CdTiAlGa (Pmm2)

CdTiAlGa was built from MgTiGa2 (P4/mmm; itself a constructed crystal) by replacing Mg by Cd, then making a 2 + 2 superlattice of Ga and Al (100) planes.

We optimised the atoms and lattice with plane-wave r2SCAN in our DFT code, keeping the symmetry. We then ran all-electron LDA (FLEUR) on the result. For comparison we relaxed it with PBEsol (our DFT code) and the machine-learned potential MACE-MPA-0.

Computing times, on virtual CPUs of a shared AMD EPYC server
Method | k-points | One run
r2SCAN (our DFT code) | 10×10×5 | 2.3 min on 1 CPU
PBEsol (our DFT code) | 10×10×5 | 69 s on 1 CPU
LDA (FLEUR) | 10×10×5 | not given
MACE-MPA-0 | n/a | under 1 s on 1 CPU
One run is the wall time to compute the 8-atom cell from scratch, at fixed geometry with those k-points, plus any analysis of its bands, orbitals and charges, which differs between methods.

The density of states is a broadened average over interpolated bands, and can be 20% or more from the value at the Fermi level itself.

The crystal is orthorhombic (Pmm2). Its primitive cell in POSCAR format:
CdTiAlGa
1.0
0 -3.961 0
-4.1048 0 0
0 0 -8.2172
Cd Ti Al Ga
2 2 2 2
Direct
0 0 0.9982
0 0 0.5006
0 0.5 0.7479
0 0.5 0.2528
0.5 0.5 0.9994
0.5 0 0.7518
0.5 0.5 0.5029
0.5 0 0.2464

Property | r2SCAN | PBEsol | MACE-MPA-0 | LDA
Formation energy (eV/atom) | −0.253 | −0.272 | −0.224 | n/a
Volume per atom (Å³) | 16.70 | 16.41 | 16.86 | n/a
Bulk modulus (GPa) | 105 | 106 | 98 | n/a
Density of states within 0.4 eV of E_F (states/eV per atom) | 0.35 | 0.39 | n/a | 0.40
Shear modulus (GPa) | 64 | 64 | 56 | n/a
Debye temperature from elasticity (K) | 408 | 407 | 383 | n/a

It has no band gap in r2SCAN, and the states at the Fermi level are mainly Ti d.

At 0 K, PBEsol finds no imaginary vibration at the zone centre.